Relaxed structures: R-3m GeSb2Te4(0001) on R-3 CaPdF6(01-12)

7 cells of GeSb2Te4(0001) on 4 of CaPdF6(01-12), with [5-4-10] along [01-1-1]; the film is strained by +3.6% and +1.2% in the plane and −2.8% along its normal. The learned potential PET-MAD placed the film on the substrate, for up to three pairs of terminations. DFT then relaxed up to 6 Å on each side of the interface, with the rest of the substrate held and the rest of the film rigid, and the same atoms of each slab alone.

The interface (20 Ca, 120 F, 14 Ge, 20 Pd, 28 Sb and 56 Te atoms), relaxed in r2SCAN+rVV10:
258
Lattice="0 11.4085 0 -10.1161 -5.7043 0 0 0 57.6" pbc="T T F"
F -6.681 -0.025 6.723
F -1.623 -0.025 6.723
F -6.681 5.679 6.723
F -1.623 5.679 6.723
F -8.258 -2.047 7.715
F -9.078 0.579 7.74
F -4.02 0.579 7.74
F -8.258 3.657 7.715
F -3.2 3.657 7.715
F -9.078 6.283 7.74
F -4.02 6.283 7.74
F -3.2 9.361 7.715
Pd -7.537 -0.377 8.356
Pd -2.479 -0.377 8.356
Pd -7.537 5.327 8.356
Pd -2.479 5.327 8.356
Ca -10.022 -3.261 8.483
Ca -10.022 2.444 8.483
Ca -4.964 2.443 8.483
Ca -4.964 8.148 8.483
F -6.002 -1.341 8.967
F -6.835 1.287 8.999
F -1.777 1.287 8.999
F -6.002 4.363 8.967
F -0.944 4.363 8.967
F -6.835 6.991 8.999
F -1.777 6.991 8.999
F -0.944 10.067 8.967
F -8.384 -0.744 10.071
F -3.326 -0.744 10.071
F -8.384 4.961 10.071
F -3.326 4.961 10.071
F -9.229 -3.567 10.513
F -9.229 2.137 10.513
F -4.171 2.137 10.513
F -4.171 7.842 10.513
F -6.587 -2.942 11.508
F -6.587 2.762 11.508
F -1.529 2.762 11.508
F -1.529 8.467 11.508
F -5.749 0.155 11.558
F -0.691 0.155 11.558
F -5.749 5.86 11.558
F -0.691 5.86 11.558
Ca -7.587 -1.023 12.181
Ca -2.529 -1.023 12.181
Pd -5.058 1.829 12.181
Pd 0 1.829 12.181
Ca -7.587 4.681 12.181
Ca -2.529 4.681 12.181
Pd -5.058 7.533 12.181
Pd 0 7.533 12.181
F -8.572 -4.795 12.84
F -9.428 -2.198 12.793
F -4.369 -2.198 12.793
F -8.572 0.909 12.84
F -3.514 0.909 12.84
F -9.428 3.507 12.793
F -4.369 3.507 12.793
F -3.514 6.613 12.84
F -5.913 1.52 13.865
F -0.855 1.52 13.865
F -5.913 7.224 13.865
F -0.855 7.224 13.865
F -6.732 -1.324 14.259
F -6.732 4.38 14.259
F -1.674 4.38 14.259
F -1.674 10.085 14.259
F -8.276 -3.311 15.331
F -9.131 -0.713 15.284
F -4.073 -0.713 15.284
F -8.276 2.394 15.331
F -3.218 2.394 15.331
F -9.131 4.991 15.284
F -4.073 4.991 15.284
F -3.218 8.098 15.331
Pd -7.587 -1.633 15.943
Ca -5.058 1.219 15.943
Ca 0 1.219 15.943
Pd -7.587 4.071 15.943
Pd -2.529 4.071 15.943
Ca -5.058 6.923 15.943
Ca 0 6.923 15.943
Pd -2.529 9.776 15.943
F -6.043 -2.553 16.603
F -6.899 0.045 16.556
F -1.84 0.045 16.556
F -6.043 3.152 16.603
F -0.985 3.152 16.603
F -6.899 5.749 16.556
F -1.84 5.749 16.556
F -0.985 8.856 16.603
F -8.442 -1.942 17.628
F -8.442 3.762 17.628
F -3.384 3.762 17.628
F -3.384 9.467 17.628
F -9.261 -4.786 18.022
F -9.261 0.919 18.022
F -4.203 0.919 18.022
F -4.203 6.623 18.022
F -6.602 1.529 19.046
F -1.544 1.529 19.046
F -6.602 7.233 19.046
F -1.544 7.234 19.046
F -5.747 -1.068 19.094
F -5.747 4.636 19.094
F -0.689 4.636 19.094
F -0.689 10.34 19.094
Pd -10.092 -5.114 19.715
Ca -7.557 -2.232 19.706
Pd -10.106 0.62 19.718
Pd -5.03 0.593 19.72
Ca -7.545 3.44 19.71
Ca -2.492 3.464 19.719
Pd -5.056 6.312 19.71
Ca -2.481 9.152 19.704
F -9.368 2.282 20.392
F -4.317 7.969 20.405
F -9.215 -3.553 20.499
F -8.575 -0.328 20.516
F -4.188 2.182 20.458
F -3.523 -0.435 20.604
F -8.573 5.299 20.573
F -3.522 5.369 20.58
F -5.909 0.265 21.386
F -0.847 0.279 21.381
F -0.796 6.043 21.429
F -5.971 6.069 21.378
F -6.312 3.292 21.615
F -1.19 3.271 21.61
F -1.825 8.86 21.842
F -7.519 -1.985 22.066
Ca -4.186 0.145 22.819
Ca -9.205 6.066 22.777
Ca -4.228 6.058 22.803
Ca -9.134 -0.049 22.863
F -3.27 4.05 23.038
F -5.149 8.149 23.048
F -2.449 1.399 23.124
F -7.567 1.468 23.158
F -8.199 4.146 23.27
Pd -6.626 3.097 23.52
Pd -1.674 3.099 23.478
F -7.528 -4.224 23.718
F -0.029 7.681 23.654
Pd -6.724 -2.474 23.817
F -5.055 2.027 23.783
F -2.62 7.179 23.846
Pd -1.583 8.802 23.78
F -0.58 10.441 23.821
F -5.887 -0.756 23.941
F -0.056 2.139 23.858
F -5.701 4.745 23.928
F -0.842 4.78 23.869
F -3.146 -1.495 23.966
F -8.286 -1.57 24.519
F -2.23 2.939 25.29
F -7.026 2.906 25.376
F -6.001 -2.929 25.544
F -1.409 8.782 25.688
Te -6.291 -0.399 27.109
Te -1.95 0.308 27.055
Te -9.153 2.693 27.12
Te -4.771 3.564 27.094
Te -0.444 4.435 27.106
Te -7.797 6.753 27.094
Te -3.483 7.554 27.114
Sb -8.229 -2.099 28.716
Sb -3.896 -1.287 28.7
Sb -6.772 1.975 28.716
Sb -2.427 2.759 28.671
Sb -9.667 5.204 28.712
Sb -5.331 6.005 28.735
Sb -1.005 6.845 28.735
Te -5.816 -2.913 30.748
Te -8.721 0.337 30.723
Te -4.335 1.151 30.731
Te -0.008 1.974 30.739
Te -2.967 5.22 30.748
Te -7.331 4.415 30.799
Te -1.538 9.293 30.769
Ge -6.341 -0.446 32.345
Ge -2.005 0.369 32.345
Ge -9.231 2.813 32.345
Ge -4.896 3.628 32.345
Ge -0.56 4.443 32.345
Ge -7.786 6.888 32.345
Ge -3.45 7.703 32.345
Te -8.264 -2.071 34.002
Te -3.929 -1.256 34.002
Te -6.819 2.004 34.002
Te -2.483 2.818 34.002
Te -9.709 5.263 34.002
Te -5.374 6.078 34.002
Te -1.038 6.893 34.002
Sb -5.866 -2.881 35.96
Sb -8.757 0.379 35.96
Sb -4.421 1.194 35.96
Sb -0.086 2.009 35.96
Sb -7.311 4.453 35.96
Sb -2.976 5.268 35.96
Sb -1.531 9.343 35.96
Te -6.348 -0.427 37.611
Te -2.012 0.388 37.611
Te -9.238 2.832 37.611
Te -4.903 3.647 37.611
Te -0.567 4.462 37.611
Te -7.793 6.907 37.611
Te -3.458 7.722 37.611
Te -8.249 -2.092 40.438
Te -3.913 -1.277 40.438
Te -6.804 1.983 40.438
Te -2.468 2.798 40.438
Te -9.694 5.242 40.438
Te -5.359 6.057 40.438
Te -1.023 6.872 40.438
Sb -5.85 -2.902 42.089
Sb -8.74 0.358 42.089
Sb -4.405 1.173 42.089
Sb -0.069 1.988 42.089
Sb -7.295 4.433 42.089
Sb -2.96 5.247 42.089
Sb -1.515 9.322 42.089
Te -6.332 -0.448 44.048
Te -1.996 0.367 44.048
Te -9.222 2.812 44.048
Te -4.886 3.626 44.048
Te -0.551 4.441 44.048
Te -7.777 6.886 44.048
Te -3.441 7.701 44.048
Ge -8.268 -2.076 45.707
Ge -3.932 -1.261 45.707
Ge -6.822 1.998 45.707
Ge -2.487 2.813 45.707
Ge -9.713 5.258 45.707
Ge -5.377 6.073 45.707
Ge -1.042 6.888 45.707
Te -5.866 -2.868 47.332
Te -8.756 0.392 47.332
Te -4.42 1.206 47.332
Te -0.085 2.021 47.332
Te -7.311 4.466 47.332
Te -2.975 5.281 47.332
Te -1.53 9.355 47.332
Sb -6.362 -0.405 49.306
Sb -2.027 0.41 49.306
Sb -9.252 2.855 49.306
Sb -4.917 3.67 49.306
Sb -0.582 4.485 49.306
Sb -7.807 6.929 49.306
Sb -3.472 7.744 49.306
Te -8.294 -2.017 50.957
Te -3.959 -1.202 50.957
Te -6.849 2.058 50.957
Te -2.514 2.873 50.957
Te -9.74 5.317 50.957
Te -5.404 6.132 50.957
Te -1.069 6.947 50.957

The strained slab of R-3m GeSb2Te4(0001) alone (14 Ge, 28 Sb and 56 Te atoms), relaxed in r2SCAN+rVV10:
98
Lattice="0 11.4085 0 -10.1161 -5.7043 0 0 0 38.4" pbc="T T F"
Te -6.296 -0.513 7.268
Te -1.96 0.304 7.269
Te -9.186 2.749 7.271
Te -4.853 3.563 7.27
Te -0.516 4.377 7.274
Te -7.739 6.822 7.27
Te -3.406 7.638 7.267
Sb -8.232 -2.125 8.92
Sb -3.897 -1.309 8.919
Sb -6.787 1.948 8.921
Sb -2.456 2.765 8.921
Sb -9.678 5.21 8.92
Sb -5.342 6.024 8.921
Sb -1.009 6.84 8.921
Te -5.838 -2.92 10.894
Te -8.73 0.337 10.893
Te -4.393 1.152 10.894
Te -0.054 1.968 10.893
Te -7.282 4.413 10.893
Te -2.948 5.231 10.894
Te -1.503 9.304 10.894
Ge -6.342 -0.455 12.521
Ge -2.007 0.359 12.521
Ge -9.233 2.804 12.521
Ge -4.897 3.619 12.521
Ge -0.562 4.434 12.521
Ge -7.787 6.879 12.521
Ge -3.452 7.693 12.521
Te -8.266 -2.08 14.178
Te -3.93 -1.265 14.178
Te -6.821 1.994 14.178
Te -2.485 2.809 14.178
Te -9.711 5.254 14.178
Te -5.375 6.069 14.178
Te -1.04 6.884 14.178
Sb -5.868 -2.89 16.136
Sb -8.758 0.37 16.136
Sb -4.423 1.185 16.136
Sb -0.087 2 16.136
Sb -7.313 4.444 16.136
Sb -2.978 5.259 16.136
Sb -1.532 9.334 16.136
Te -6.35 -0.437 17.787
Te -2.014 0.378 17.787
Te -9.24 2.823 17.787
Te -4.904 3.638 17.787
Te -0.569 4.453 17.787
Te -7.795 6.897 17.787
Te -3.459 7.712 17.787
Te -8.251 -2.101 20.614
Te -3.915 -1.286 20.614
Te -6.805 1.974 20.614
Te -2.47 2.788 20.614
Te -9.696 5.233 20.614
Te -5.36 6.048 20.614
Te -1.025 6.863 20.614
Sb -5.852 -2.911 22.265
Sb -8.742 0.349 22.265
Sb -4.407 1.164 22.265
Sb -0.071 1.979 22.265
Sb -7.297 4.423 22.265
Sb -2.961 5.238 22.265
Sb -1.516 9.313 22.265
Te -6.333 -0.457 24.224
Te -1.998 0.358 24.224
Te -9.224 2.802 24.224
Te -4.888 3.617 24.224
Te -0.553 4.432 24.224
Te -7.779 6.877 24.224
Te -3.443 7.692 24.224
Ge -8.269 -2.085 25.883
Ge -3.934 -1.27 25.883
Ge -6.824 1.989 25.883
Ge -2.489 2.804 25.883
Ge -9.714 5.249 25.883
Ge -5.379 6.064 25.883
Ge -1.043 6.879 25.883
Te -5.867 -2.877 27.508
Te -8.758 0.382 27.508
Te -4.422 1.197 27.508
Te -0.087 2.012 27.508
Te -7.313 4.457 27.508
Te -2.977 5.272 27.508
Te -1.532 9.346 27.508
Sb -6.364 -0.414 29.482
Sb -2.028 0.401 29.482
Sb -9.254 2.846 29.482
Sb -4.919 3.66 29.482
Sb -0.583 4.475 29.482
Sb -7.809 6.92 29.482
Sb -3.474 7.735 29.482
Te -8.296 -2.026 31.133
Te -3.961 -1.211 31.133
Te -6.851 2.049 31.133
Te -2.516 2.864 31.133
Te -9.741 5.308 31.133
Te -5.406 6.123 31.133
Te -1.07 6.938 31.133
